Relaxed surfaces of MnFe2O4 (Fd-3m)

Miller indices refer to the conventional cell with roughly a = 8.5 Å. A slab's termination, or an adsorbate's site, needn't be the most stable one. Unless it was free, the lattice is the bulk crystal's, which may come from another functional.

A (100) slab with OH added as an adsorbate (Fe16HMn8O33, net moment 37 μB), relaxed in r2SCAN+U with the first 15 atoms held:
58
Lattice="8.5327 0 0 0 8.5327 0 0 0 22.8127" pbc="T T F"
Mn 1.723 8.11 6.621
O 1.927 2.084 6.873
O 0.175 4.079 6.907
O 6.213 6.581 6.916
O 4.22 8.333 6.865
O 8.388 0.107 6.996
O 2.243 6.25 6.997
O 6.504 1.924 7.119
Fe 8.473 2.182 7.101
Fe 2.103 4.114 7.076
O 4.055 4.369 7.096
Fe 4.31 6.337 7.087
Fe 6.231 8.507 7.09
Mn 7.453 5.319 7.84
Mn 3.352 1.221 8.01
O 2.215 4.318 9.038
O 2.037 8.403 9.013
O 6.451 0.085 9.066
O 8.403 1.996 9.071
Fe 6.394 2.153 9.089
Fe 4.287 4.268 9.073
O 4.143 6.289 9.056
Fe 2.094 6.352 9.094
O 0.08 6.458 9.139
Fe 8.504 8.466 9.055
O 6.319 4.182 9.187
O 4.399 2.255 9.276
Mn 1.021 3.198 10.161
Mn 5.267 7.473 10.206
O 2.05 6.474 11.113
O 0.157 8.401 11.053
O 4.338 4.209 11.171
Fe 6.356 4.308 11.211
Fe 0.016 6.397 11.245
O 2.181 2.018 11.261
Fe 4.23 2.193 11.258
O 6.293 2.269 11.281
O 8.404 4.375 11.272
O 6.495 6.331 11.261
Fe 2.162 8.486 11.256
O 4.164 0.143 11.375
Mn 7.595 0.949 12.244
Mn 3.168 5.363 12.454
O 2.317 0.181 13.219
Fe 1.961 2.154 13.224
Fe 0.028 4.322 13.234
O 8.307 6.285 13.221
Fe 6.346 6.562 13.217
Fe 4.238 0.045 13.341
O 4.115 2.008 13.26
O 6.484 4.397 13.329
O 4.426 6.698 13.257
O 6.166 0.05 13.368
O 8.499 2.312 13.439
O 1.946 4.078 13.382
Mn 5.973 2.529 13.752
O 4.178 0.11 15.128
H 3.288 8.346 15.353

A (100) slab with OH added as an adsorbate (Fe16HMn8O33, net moment 39 μB), relaxed in r2SCAN+U with the first 15 atoms held:
58
Lattice="8.5327 0 0 0 8.5327 0 0 0 22.8127" pbc="T T F"
Mn 1.723 8.11 6.621
O 1.927 2.084 6.873
O 0.175 4.079 6.907
O 6.213 6.581 6.916
O 4.22 8.333 6.865
O 8.388 0.107 6.996
O 2.243 6.25 6.997
O 6.504 1.924 7.119
Fe 8.473 2.182 7.101
Fe 2.103 4.114 7.076
O 4.055 4.369 7.096
Fe 4.31 6.337 7.087
Fe 6.231 8.507 7.09
Mn 7.453 5.319 7.84
Mn 3.352 1.221 8.01
O 2.213 4.319 9.037
O 2.038 8.408 9.04
O 6.451 0.077 9.066
O 8.405 1.99 9.069
Fe 6.392 2.149 9.093
Fe 4.292 4.263 9.068
Fe 2.093 6.343 9.098
O 4.141 6.291 9.053
O 0.081 6.463 9.145
Fe 8.493 8.465 9.062
O 6.327 4.179 9.176
O 4.399 2.253 9.272
Mn 1.018 3.196 10.156
Mn 5.267 7.467 10.208
O 4.353 4.215 11.134
O 2.053 6.482 11.121
O 0.146 8.411 11.076
Fe 6.366 4.3 11.196
Fe 2.152 8.497 11.213
O 2.185 2.016 11.251
Fe 4.237 2.192 11.267
O 6.3 2.259 11.256
O 8.408 4.379 11.267
O 6.498 6.326 11.263
Fe 0.019 6.402 11.259
O 4.154 0.133 11.386
Mn 7.568 0.968 12.279
Mn 3.186 5.319 12.432
O 2.337 0.187 13.234
Fe 1.996 2.194 13.214
O 4.069 2.191 13.237
Fe 0.023 4.308 13.232
O 8.299 6.284 13.231
Fe 6.345 6.516 13.223
O 6.514 4.364 13.326
O 4.454 6.53 13.297
O 6.113 0.061 13.388
O 0.018 2.296 13.432
O 1.93 4.11 13.381
Fe 4.204 8.493 13.377
Mn 5.872 2.579 13.81
O 4.135 0.151 15.198
H 3.214 0.015 15.455

A (100) slab with O added as an adsorbate (Fe16Mn8O33, net moment 38 μB), relaxed in r2SCAN+U with the first 15 atoms held:
57
Lattice="8.5327 0 0 0 8.5327 0 0 0 22.8127" pbc="T T F"
Mn 1.723 8.11 6.621
O 1.927 2.084 6.873
O 0.175 4.079 6.907
O 6.213 6.581 6.916
O 4.22 8.333 6.865
O 8.388 0.107 6.996
O 2.243 6.25 6.997
O 6.504 1.924 7.119
Fe 8.473 2.182 7.101
Fe 2.103 4.114 7.076
O 4.055 4.369 7.096
Fe 4.31 6.337 7.087
Fe 6.231 8.507 7.09
Mn 7.453 5.319 7.84
Mn 3.352 1.221 8.01
O 2.208 4.331 9.04
O 6.456 0.075 9.063
O 8.408 1.993 9.068
Fe 6.392 2.149 9.081
Fe 4.292 4.286 9.062
O 4.139 6.303 9.056
Fe 2.089 6.355 9.107
O 2.031 8.411 9.051
Fe 8.499 8.477 9.093
O 6.325 4.183 9.167
O 0.073 6.468 9.17
O 4.387 2.278 9.252
Mn 1.017 3.201 10.156
Mn 5.285 7.47 10.213
O 4.339 4.239 11.125
O 2.046 6.495 11.144
O 0.132 8.424 11.125
O 2.172 2.002 11.24
Fe 4.223 2.208 11.214
O 6.286 2.249 11.189
Fe 6.362 4.256 11.186
O 4.182 0.161 11.349
O 8.395 4.365 11.28
O 6.467 6.27 11.272
Fe 0.006 6.41 11.273
Fe 2.173 8.501 11.262
Mn 7.506 1.033 12.308
Mn 3.168 5.346 12.455
O 4.034 2.408 13.096
Fe 1.989 2.193 13.215
Fe 0.015 4.27 13.244
O 8.289 6.239 13.242
Fe 6.346 6.411 13.224
O 2.476 0.23 13.276
O 6.19 8.371 13.278
O 0.058 2.283 13.416
O 1.914 4.133 13.4
O 6.467 4.333 13.379
O 4.392 6.605 13.428
Fe 4.335 8.502 13.414
Mn 5.642 2.759 14.176
O 4.593 1.16 14.818

A (100) slab with O added as an adsorbate (Fe16Mn8O33, net moment 40 μB), relaxed in r2SCAN+U with the first 15 atoms held:
57
Lattice="8.5327 0 0 0 8.5327 0 0 0 22.8127" pbc="T T F"
Mn 1.723 8.11 6.621
O 1.927 2.084 6.873
O 0.175 4.079 6.907
O 6.213 6.581 6.916
O 4.22 8.333 6.865
O 8.388 0.107 6.996
O 2.243 6.25 6.997
O 6.504 1.924 7.119
Fe 8.473 2.182 7.101
Fe 2.103 4.114 7.076
O 4.055 4.369 7.096
Fe 4.31 6.337 7.087
Fe 6.231 8.507 7.09
Mn 7.453 5.319 7.84
Mn 3.352 1.221 8.01
O 2.195 4.292 9.044
O 4.136 6.281 9.045
O 2.033 8.415 9.033
O 6.472 0.086 9.058
O 8.416 2 9.078
Fe 6.393 2.149 9.119
Fe 4.278 4.258 9.07
Fe 2.09 6.313 9.072
O 0.073 6.483 9.147
Fe 8.482 8.506 9.123
O 6.317 4.193 9.162
O 4.38 2.265 9.272
Mn 1.044 3.139 10.225
Mn 5.329 7.432 10.152
O 2.087 6.45 11.073
Fe 2.205 8.48 11.098
O 4.199 0.114 11.237
O 6.253 2.313 11.217
O 4.328 4.229 11.165
Fe 6.371 4.299 11.168
Fe 0.045 6.395 11.198
O 0.209 8.405 11.166
Fe 4.251 2.211 11.275
O 8.449 4.394 11.277
O 6.519 6.312 11.267
O 2.217 1.979 11.377
Mn 3.209 5.399 12.466
Mn 8.378 0.119 13.238
Fe 0.055 4.303 13.236
Fe 6.397 6.354 13.233
O 8.356 6.403 13.246
O 2.443 8.189 13.203
Fe 4.461 8.47 13.191
O 4.177 1.94 13.302
Mn 6.364 2.248 13.338
Fe 2.101 2.297 13.321
O 6.556 4.363 13.278
O 1.971 4.176 13.448
O 4.536 6.554 13.392
O 6.363 0.038 13.532
O 8.475 2.369 13.491
O 1.69 0.541 14.088

A (100) slab with O added as an adsorbate (Fe16Mn8O33, net moment 38 μB), relaxed in r2SCAN+U with the first 15 atoms held:
57
Lattice="8.5327 0 0 0 8.5327 0 0 0 22.8127" pbc="T T F"
Mn 1.723 8.11 6.621
O 1.927 2.084 6.873
O 0.175 4.079 6.907
O 6.213 6.581 6.916
O 4.22 8.333 6.865
O 8.388 0.107 6.996
O 2.243 6.25 6.997
O 6.504 1.924 7.119
Fe 8.473 2.182 7.101
Fe 2.103 4.114 7.076
O 4.055 4.369 7.096
Fe 4.31 6.337 7.087
Fe 6.231 8.507 7.09
Mn 7.453 5.319 7.84
Mn 3.352 1.221 8.01
O 2.213 4.321 9.04
O 2.026 8.404 8.99
O 6.449 0.084 9.065
O 8.402 2.003 9.072
Fe 6.391 2.134 9.082
Fe 4.276 4.253 9.072
O 4.144 6.285 9.058
Fe 2.109 6.366 9.1
O 0.082 6.462 9.135
Fe 8.511 8.482 9.055
O 6.324 4.163 9.166
O 4.407 2.242 9.286
Mn 1.026 3.196 10.168
Mn 5.246 7.495 10.218
O 4.353 4.192 11.148
O 2.037 6.481 11.133
O 0.136 8.421 11.051
Fe 6.366 4.306 11.151
O 6.487 6.302 11.196
Fe 8.529 6.419 11.19
O 2.183 2.046 11.295
Fe 4.244 2.143 11.284
O 8.41 4.388 11.271
Fe 2.149 8.507 11.306
O 4.125 0.127 11.383
O 6.301 2.272 11.354
Mn 7.621 0.938 12.343
Mn 3.195 5.319 12.414
O 2.199 0.244 13.246
Fe 0.051 4.344 13.225
O 8.223 6.334 13.189
Fe 6.345 6.5 13.196
O 4.129 2.097 13.288
Fe 1.987 2.175 13.265
O 6.496 4.542 13.33
O 4.536 6.521 13.3
O 6.281 8.32 13.297
O 1.933 4.115 13.389
O 8.429 2.399 13.483
Fe 4.189 8.519 13.495
Mn 5.912 2.715 13.746
O 4.236 0.09 15.116

A (100) slab with O added as an adsorbate (Fe16Mn8O33, net moment 38 μB), relaxed in r2SCAN+U with the first 15 atoms held:
57
Lattice="8.5327 0 0 0 8.5327 0 0 0 22.8127" pbc="T T F"
Mn 1.723 8.11 6.621
O 1.927 2.084 6.873
O 0.175 4.079 6.907
O 6.213 6.581 6.916
O 4.22 8.333 6.865
O 8.388 0.107 6.996
O 2.243 6.25 6.997
O 6.504 1.924 7.119
Fe 8.473 2.182 7.101
Fe 2.103 4.114 7.076
O 4.055 4.369 7.096
Fe 4.31 6.337 7.087
Fe 6.231 8.507 7.09
Mn 7.453 5.319 7.84
Mn 3.352 1.221 8.01
O 2.211 4.317 9.038
O 2.033 8.399 9.005
O 6.457 0.085 9.063
O 8.405 1.997 9.072
Fe 6.391 2.16 9.087
Fe 4.284 4.269 9.078
Fe 2.093 6.345 9.092
O 4.139 6.287 9.056
O 0.078 6.455 9.143
Fe 8.503 8.467 9.052
O 6.316 4.19 9.189
O 4.394 2.267 9.269
Mn 1.02 3.201 10.166
Mn 5.263 7.479 10.199
O 2.049 6.467 11.119
O 0.169 8.397 11.052
O 4.334 4.203 11.185
Fe 6.343 4.307 11.217
Fe 0.015 6.4 11.239
Fe 2.193 8.485 11.224
O 4.148 0.151 11.312
O 2.173 2.022 11.277
Fe 4.232 2.162 11.257
O 6.295 2.268 11.254
O 8.399 4.378 11.276
O 6.484 6.334 11.266
Mn 7.579 0.956 12.201
Mn 3.165 5.358 12.465
O 2.34 0.177 13.212
Fe 1.931 2.147 13.233
Fe 0.012 4.328 13.234
O 8.291 6.288 13.223
Fe 6.346 6.578 13.212
O 4.14 1.985 13.271
O 6.478 4.382 13.326
O 4.413 6.715 13.308
O 6.153 0.07 13.355
O 8.476 2.304 13.431
O 1.934 4.065 13.386
Fe 4.201 0.039 13.459
Mn 6.004 2.506 13.788
O 4.175 0.137 15.079

A (100) slab with O added as an adsorbate (Fe16Mn8O33, net moment 38 μB), relaxed in r2SCAN+U with the first 15 atoms held:
57
Lattice="8.5327 0 0 0 8.5327 0 0 0 22.8127" pbc="T T F"
Mn 1.723 8.11 6.621
O 1.927 2.084 6.873
O 0.175 4.079 6.907
O 6.213 6.581 6.916
O 4.22 8.333 6.865
O 8.388 0.107 6.996
O 2.243 6.25 6.997
O 6.504 1.924 7.119
Fe 8.473 2.182 7.101
Fe 2.103 4.114 7.076
O 4.055 4.369 7.096
Fe 4.31 6.337 7.087
Fe 6.231 8.507 7.09
Mn 7.453 5.319 7.84
Mn 3.352 1.221 8.01
O 2.204 4.323 9.04
O 2.028 8.389 8.995
Fe 8.513 8.452 9.049
O 6.467 0.086 9.062
O 8.427 1.998 9.082
Fe 6.414 2.177 9.078
Fe 4.28 4.284 9.072
O 4.134 6.298 9.058
Fe 2.095 6.355 9.117
O 4.406 2.276 9.232
O 6.312 4.208 9.192
O 0.078 6.435 9.173
Mn 1.024 3.221 10.191
Mn 5.256 7.496 10.196
O 0.187 8.359 11.054
Fe 4.273 2.153 11.178
O 6.315 2.259 11.186
O 4.3 4.209 11.155
Fe 6.294 4.34 11.225
O 2.038 6.455 11.176
O 4.142 0.167 11.322
O 2.201 2.056 11.306
O 8.362 4.35 11.329
Fe 0.002 6.363 11.277
O 6.473 6.362 11.286
Fe 2.191 8.479 11.317
Mn 7.714 1.036 12.129
Mn 3.176 5.343 12.53
O 4.249 2.131 13.239
Fe 6.302 6.824 13.212
O 2.286 0.283 13.253
O 6.219 0.26 13.326
Fe 2.293 2.206 13.267
O 6.305 4.191 13.288
Fe 8.421 4.283 13.298
O 8.15 6.213 13.291
O 4.441 6.71 13.327
O 1.828 4.018 13.429
Fe 4.229 0.102 13.484
O 8 2.373 13.63
Mn 6.108 2.382 13.665
O 4.236 0.25 15.092

A (100) slab with O added as an adsorbate (Fe16Mn8O33, net moment 38 μB), relaxed in r2SCAN+U with the first 15 atoms held:
57
Lattice="8.5327 0 0 0 8.5327 0 0 0 22.8127" pbc="T T F"
Mn 1.723 8.11 6.621
O 1.927 2.084 6.873
O 0.175 4.079 6.907
O 6.213 6.581 6.916
O 4.22 8.333 6.865
O 8.388 0.107 6.996
O 2.243 6.25 6.997
O 6.504 1.924 7.119
Fe 8.473 2.182 7.101
Fe 2.103 4.114 7.076
O 4.055 4.369 7.096
Fe 4.31 6.337 7.087
Fe 6.231 8.507 7.09
Mn 7.453 5.319 7.84
Mn 3.352 1.221 8.01
O 2.206 4.332 9.039
Fe 4.296 4.283 9.044
O 4.149 6.324 9.046
O 2.03 8.402 9.05
O 6.459 0.062 9.072
O 8.398 1.976 9.074
Fe 6.372 2.114 9.079
O 6.35 4.153 9.126
Fe 2.115 6.362 9.119
Fe 8.514 8.472 9.113
O 0.088 6.455 9.188
O 4.375 2.278 9.262
Mn 1.021 3.182 10.141
Mn 5.273 7.478 10.249
O 4.389 4.316 11.031
Fe 6.379 4.248 11.102
Fe 4.204 2.24 11.248
O 6.256 2.246 11.219
O 2.07 6.47 11.179
O 0.147 8.386 11.168
O 2.142 1.985 11.256
O 8.393 4.331 11.262
O 6.497 6.25 11.26
Fe 0.038 6.367 11.259
Fe 2.202 8.485 11.334
O 4.192 0.202 11.382
Mn 7.483 1.02 12.309
Mn 3.184 5.209 12.479
O 3.825 2.912 13.068
Fe 2.026 2.215 13.226
Fe 6.309 6.35 13.204
O 6.247 8.265 13.241
O 2.524 0.303 13.327
Fe 8.444 4.218 13.272
O 8.287 6.071 13.262
O 0.045 2.35 13.382
O 6.524 4.25 13.411
O 4.389 6.516 13.445
O 1.682 4.218 13.479
Fe 4.389 8.439 13.509
Mn 5.437 2.737 14.148
O 4.712 1.06 14.774

A (100) slab with O added as an adsorbate (Fe16Mn8O33, net moment 40 μB), relaxed in r2SCAN+U with the first 15 atoms held:
57
Lattice="8.5327 0 0 0 8.5327 0 0 0 22.8127" pbc="T T F"
Mn 1.723 8.11 6.621
O 1.927 2.084 6.873
O 0.175 4.079 6.907
O 6.213 6.581 6.916
O 4.22 8.333 6.865
O 8.388 0.107 6.996
O 2.243 6.25 6.997
O 6.504 1.924 7.119
Fe 8.473 2.182 7.101
Fe 2.103 4.114 7.076
O 4.055 4.369 7.096
Fe 4.31 6.337 7.087
Fe 6.231 8.507 7.09
Mn 7.453 5.319 7.84
Mn 3.352 1.221 8.01
O 2.208 4.325 9.038
O 2.03 8.398 9.02
Fe 8.497 8.448 9.046
O 6.458 0.08 9.06
O 8.426 1.993 9.077
Fe 6.419 2.169 9.086
Fe 4.285 4.274 9.071
O 4.139 6.296 9.059
Fe 2.101 6.352 9.119
O 4.415 2.261 9.242
O 6.317 4.198 9.188
O 0.085 6.434 9.165
Mn 1.015 3.229 10.177
Mn 5.249 7.499 10.21
O 0.159 8.364 11.042
O 4.312 4.202 11.14
Fe 4.293 2.138 11.195
O 6.329 2.244 11.204
Fe 6.303 4.338 11.222
O 2.042 6.469 11.172
O 2.222 2.082 11.265
O 8.364 4.354 11.323
Fe 0.012 6.365 11.27
O 6.483 6.363 11.277
Fe 2.162 8.516 11.263
O 4.114 0.142 11.363
Mn 7.75 1.01 12.209
Mn 3.191 5.325 12.505
O 2.159 0.351 13.224
Fe 2.285 2.25 13.234
O 4.234 2.171 13.248
Fe 6.335 6.821 13.205
O 6.217 0.247 13.341
O 6.313 4.205 13.274
Fe 8.415 4.287 13.297
O 8.176 6.226 13.283
O 4.478 6.623 13.345
O 1.821 4.051 13.413
Fe 4.112 0.004 13.528
Mn 6.092 2.395 13.647
O 7.988 2.388 13.657
O 4.096 0.159 15.146

A (100) slab with O added as an adsorbate (Fe16Mn8O33, net moment 40 μB), relaxed in r2SCAN+U with the first 15 atoms held:
57
Lattice="8.5327 0 0 0 8.5327 0 0 0 22.8127" pbc="T T F"
Mn 1.723 8.11 6.621
O 1.927 2.084 6.873
O 0.175 4.079 6.907
O 6.213 6.581 6.916
O 4.22 8.333 6.865
O 8.388 0.107 6.996
O 2.243 6.25 6.997
O 6.504 1.924 7.119
Fe 8.473 2.182 7.101
Fe 2.103 4.114 7.076
O 4.055 4.369 7.096
Fe 4.31 6.337 7.087
Fe 6.231 8.507 7.09
Mn 7.453 5.319 7.84
Mn 3.352 1.221 8.01
O 2.217 4.322 9.035
O 2.03 8.389 8.996
O 6.45 0.082 9.06
O 8.401 1.995 9.068
Fe 6.391 2.149 9.091
Fe 4.283 4.266 9.065
O 4.144 6.287 9.057
Fe 2.105 6.351 9.089
O 0.095 6.451 9.138
Fe 8.501 8.466 9.055
O 6.305 4.18 9.183
O 4.396 2.27 9.274
Mn 1.025 3.196 10.148
Mn 5.264 7.482 10.213
O 0.143 8.396 11.048
O 2.187 2.011 11.219
O 4.316 4.223 11.198
Fe 6.353 4.298 11.206
O 8.383 4.368 11.227
O 6.507 6.316 11.225
Fe 0.017 6.398 11.223
O 2.075 6.443 11.152
Fe 2.161 8.492 11.246
O 4.134 0.142 11.33
Fe 4.237 2.136 11.265
O 6.293 2.259 11.284
Mn 7.62 0.964 12.298
Mn 3.205 5.325 12.399
O 1.986 4.148 13.135
O 4.402 6.481 13.128
O 2.216 0.207 13.183
Fe 2.007 2.143 13.187
Fe 0.017 4.314 13.179
O 8.319 6.261 13.194
Fe 6.374 6.566 13.176
O 4.066 2.131 13.26
O 6.509 4.373 13.301
O 6.2 8.498 13.305
O 0.038 2.354 13.442
Fe 4.167 8.507 13.435
Mn 5.886 2.571 13.771
O 4.174 0.003 15.065

A (100) slab with O2H added as an adsorbate (Fe16HMn8O34, net moment 37 μB), relaxed in r2SCAN+U with the first 15 atoms held:
59
Lattice="8.5327 0 0 0 8.5327 0 0 0 22.8127" pbc="T T F"
Mn 1.723 8.11 6.621
O 1.927 2.084 6.873
O 0.175 4.079 6.907
O 6.213 6.581 6.916
O 4.22 8.333 6.865
O 8.388 0.107 6.996
O 2.243 6.25 6.997
O 6.504 1.924 7.119
Fe 8.473 2.182 7.101
Fe 2.103 4.114 7.076
O 4.055 4.369 7.096
Fe 4.31 6.337 7.087
Fe 6.231 8.507 7.09
Mn 7.453 5.319 7.84
Mn 3.352 1.221 8.01
O 2.214 4.323 9.038
O 2.035 8.399 9.019
O 6.457 0.08 9.062
O 8.411 1.994 9.069
Fe 6.393 2.164 9.083
Fe 4.29 4.275 9.075
Fe 2.092 6.349 9.099
O 4.139 6.291 9.057
Fe 8.503 8.468 9.06
O 6.316 4.195 9.189
O 0.078 6.456 9.153
O 4.39 2.268 9.263
Mn 1.025 3.201 10.159
Mn 5.281 7.464 10.198
O 2.047 6.47 11.133
O 0.156 8.397 11.071
Fe 4.243 2.186 11.24
O 6.3 2.258 11.196
O 4.337 4.209 11.184
Fe 6.351 4.284 11.235
O 4.153 0.129 11.349
O 2.183 2.013 11.258
O 8.406 4.369 11.282
O 6.484 6.314 11.277
Fe 0.011 6.394 11.253
Fe 2.17 8.48 11.252
Mn 7.572 1.011 12.197
Mn 3.186 5.377 12.476
O 2.376 0.199 13.234
O 4.152 1.999 13.225
Fe 1.958 2.152 13.213
Fe 0.024 4.306 13.239
O 8.285 6.263 13.241
Fe 6.346 6.572 13.22
Fe 4.262 0.081 13.331
O 6.174 0.054 13.305
O 6.486 4.319 13.34
O 4.433 6.721 13.347
O 8.523 2.293 13.437
O 1.956 4.073 13.397
Mn 5.971 2.497 13.96
O 4.28 0.195 15.165
O 5.193 1.254 15.63
H 4.59 1.714 16.231

A (100) slab with O2H added as an adsorbate (Fe16HMn8O34, net moment 41 μB), relaxed in r2SCAN+U with the first 15 atoms held:
59
Lattice="8.5327 0 0 0 8.5327 0 0 0 22.8127" pbc="T T F"
Mn 1.723 8.11 6.621
O 1.927 2.084 6.873
O 0.175 4.079 6.907
O 6.213 6.581 6.916
O 4.22 8.333 6.865
O 8.388 0.107 6.996
O 2.243 6.25 6.997
O 6.504 1.924 7.119
Fe 8.473 2.182 7.101
Fe 2.103 4.114 7.076
O 4.055 4.369 7.096
Fe 4.31 6.337 7.087
Fe 6.231 8.507 7.09
Mn 7.453 5.319 7.84
Mn 3.352 1.221 8.01
O 2.213 4.329 9.039
O 2.026 8.405 9.026
O 6.452 0.073 9.058
O 8.409 1.996 9.068
Fe 6.386 2.145 9.076
Fe 4.281 4.265 9.076
O 4.138 6.289 9.058
Fe 2.09 6.357 9.103
Fe 8.497 8.471 9.072
O 6.322 4.187 9.17
O 0.073 6.46 9.168
O 4.391 2.263 9.27
Mn 1.03 3.199 10.156
Mn 5.275 7.466 10.198
O 2.048 6.492 11.137
O 0.118 8.422 11.088
O 2.206 2.024 11.248
O 6.313 2.246 11.188
O 4.367 4.207 11.169
Fe 6.376 4.257 11.17
Fe 4.268 2.16 11.27
O 8.409 4.372 11.282
O 6.473 6.304 11.289
Fe 0.018 6.416 11.274
Fe 2.152 8.509 11.256
O 4.173 0.122 11.355
Mn 7.61 1.117 12.262
Mn 3.214 5.375 12.441
O 2.226 0.207 13.242
Fe 2.011 2.182 13.214
Fe 0.084 4.29 13.243
Fe 6.35 6.356 13.224
O 4.106 2.081 13.258
O 8.305 6.234 13.254
O 1.997 4.12 13.385
O 6.477 4.354 13.355
O 4.456 6.594 13.45
Fe 4.14 8.507 13.429
O 0.067 2.341 13.464
O 6.373 8.47 13.495
Mn 5.59 2.884 14.221
H 6.682 0.094 14.397
O 4.522 0.513 15.473
O 5.286 1.559 15.717

A (100) slab with O2H added as an adsorbate (Fe16HMn8O34, net moment 39 μB), relaxed in r2SCAN+U with the first 15 atoms held:
59
Lattice="8.5327 0 0 0 8.5327 0 0 0 22.8127" pbc="T T F"
Mn 1.723 8.11 6.621
O 1.927 2.084 6.873
O 0.175 4.079 6.907
O 6.213 6.581 6.916
O 4.22 8.333 6.865
O 8.388 0.107 6.996
O 2.243 6.25 6.997
O 6.504 1.924 7.119
Fe 8.473 2.182 7.101
Fe 2.103 4.114 7.076
O 4.055 4.369 7.096
Fe 4.31 6.337 7.087
Fe 6.231 8.507 7.09
Mn 7.453 5.319 7.84
Mn 3.352 1.221 8.01
O 2.214 4.329 9.039
O 2.027 8.405 9.026
O 6.451 0.074 9.059
O 8.408 1.996 9.068
Fe 6.386 2.145 9.077
Fe 4.281 4.265 9.077
O 4.139 6.289 9.058
Fe 2.091 6.358 9.102
Fe 8.497 8.472 9.07
O 6.321 4.187 9.171
O 0.074 6.46 9.166
O 4.391 2.261 9.273
Mn 1.031 3.2 10.154
Mn 5.272 7.47 10.199
O 2.048 6.491 11.135
O 0.119 8.422 11.084
O 6.312 2.248 11.193
O 4.367 4.205 11.171
Fe 6.376 4.261 11.171
O 2.203 2.025 11.25
Fe 4.266 2.159 11.272
O 8.411 4.373 11.28
O 6.474 6.307 11.283
Fe 0.018 6.417 11.268
Fe 2.151 8.509 11.256
O 4.169 0.118 11.364
Mn 7.619 1.12 12.258
Mn 3.214 5.377 12.441
O 2.215 0.206 13.243
Fe 2.006 2.183 13.216
Fe 0.086 4.3 13.239
Fe 6.352 6.367 13.219
O 4.1 2.07 13.261
O 6.484 4.366 13.348
O 8.308 6.242 13.251
O 1.998 4.12 13.385
O 4.459 6.599 13.447
Fe 4.128 8.51 13.44
O 0.058 2.347 13.471
O 6.375 8.483 13.482
Mn 5.621 2.86 14.178
H 6.662 0.099 14.394
O 4.545 0.449 15.465
O 5.383 1.433 15.718

A (100) slab with O2H added as an adsorbate (Fe16HMn8O34, net moment 39 μB), relaxed in r2SCAN+U with the first 15 atoms held:
59
Lattice="8.5327 0 0 0 8.5327 0 0 0 22.8127" pbc="T T F"
Mn 1.723 8.11 6.621
O 1.927 2.084 6.873
O 0.175 4.079 6.907
O 6.213 6.581 6.916
O 4.22 8.333 6.865
O 8.388 0.107 6.996
O 2.243 6.25 6.997
O 6.504 1.924 7.119
Fe 8.473 2.182 7.101
Fe 2.103 4.114 7.076
O 4.055 4.369 7.096
Fe 4.31 6.337 7.087
Fe 6.231 8.507 7.09
Mn 7.453 5.319 7.84
Mn 3.352 1.221 8.01
O 2.206 4.322 9.041
O 2.021 8.403 9.025
O 6.461 0.08 9.06
O 8.411 1.998 9.068
Fe 6.392 2.158 9.082
Fe 4.284 4.271 9.077
Fe 2.085 6.345 9.093
O 4.132 6.287 9.055
Fe 8.495 8.476 9.075
O 6.322 4.195 9.187
O 0.069 6.461 9.163
O 4.395 2.28 9.251
Mn 1.023 3.194 10.168
Mn 5.283 7.46 10.185
O 2.041 6.475 11.128
O 0.14 8.416 11.098
O 4.14 0.143 11.222
Fe 4.256 2.143 11.241
O 6.312 2.254 11.207
O 4.346 4.202 11.176
Fe 6.353 4.273 11.205
Fe 2.186 8.488 11.215
O 2.181 2.012 11.277
O 8.405 4.373 11.288
O 6.472 6.307 11.286
Fe 0.01 6.412 11.256
Mn 7.536 1.005 12.276
Mn 3.173 5.359 12.44
O 2.392 0.165 13.25
O 4.149 2.012 13.225
Fe 1.98 2.152 13.224
Fe 0.042 4.299 13.236
O 8.296 6.264 13.242
Fe 6.348 6.497 13.224
O 0.024 2.297 13.443
O 1.968 4.074 13.401
O 6.481 4.375 13.362
O 4.392 6.673 13.384
O 6.138 8.514 13.352
Fe 4.248 0.019 13.453
Mn 5.857 2.648 14.048
O 4.293 0.434 15.404
O 5.33 1.423 15.719
H 4.946 1.81 16.516

A (100) slab with O2H added as an adsorbate (Fe16HMn8O34, net moment 41 μB), relaxed in r2SCAN+U with the first 15 atoms held:
59
Lattice="8.5327 0 0 0 8.5327 0 0 0 22.8127" pbc="T T F"
Mn 1.723 8.11 6.621
O 1.927 2.084 6.873
O 0.175 4.079 6.907
O 6.213 6.581 6.916
O 4.22 8.333 6.865
O 8.388 0.107 6.996
O 2.243 6.25 6.997
O 6.504 1.924 7.119
Fe 8.473 2.182 7.101
Fe 2.103 4.114 7.076
O 4.055 4.369 7.096
Fe 4.31 6.337 7.087
Fe 6.231 8.507 7.09
Mn 7.453 5.319 7.84
Mn 3.352 1.221 8.01
O 2.216 4.327 9.037
O 2.022 8.388 9.002
O 6.455 0.079 9.055
O 8.408 1.996 9.064
Fe 6.392 2.15 9.088
Fe 4.282 4.27 9.064
O 4.14 6.287 9.056
Fe 2.101 6.355 9.09
Fe 8.501 8.473 9.071
O 6.305 4.188 9.183
O 0.091 6.453 9.154
O 4.392 2.283 9.264
Mn 1.031 3.191 10.147
Mn 5.281 7.471 10.198
O 0.125 8.407 11.078
O 2.193 2.002 11.215
O 6.308 2.247 11.221
O 4.323 4.228 11.218
Fe 6.356 4.269 11.204
O 8.386 4.359 11.232
O 6.497 6.294 11.236
Fe 0.014 6.404 11.233
O 2.071 6.444 11.167
O 4.134 0.133 11.27
Fe 4.262 2.121 11.251
Fe 2.158 8.488 11.261
Mn 7.576 1.007 12.332
Mn 3.209 5.334 12.407
O 2.012 4.147 13.141
O 2.236 0.19 13.206
Fe 2.024 2.129 13.169
O 4.089 2.103 13.227
Fe 0.027 4.292 13.172
O 8.329 6.232 13.208
O 4.382 6.506 13.207
Fe 6.383 6.527 13.175
O 6.5 4.358 13.328
O 6.229 8.443 13.295
O 0.084 2.35 13.449
Fe 4.215 8.513 13.44
Mn 5.765 2.699 14.036
O 4.33 0.367 15.377
O 5.382 1.352 15.665
H 5.098 1.639 16.541
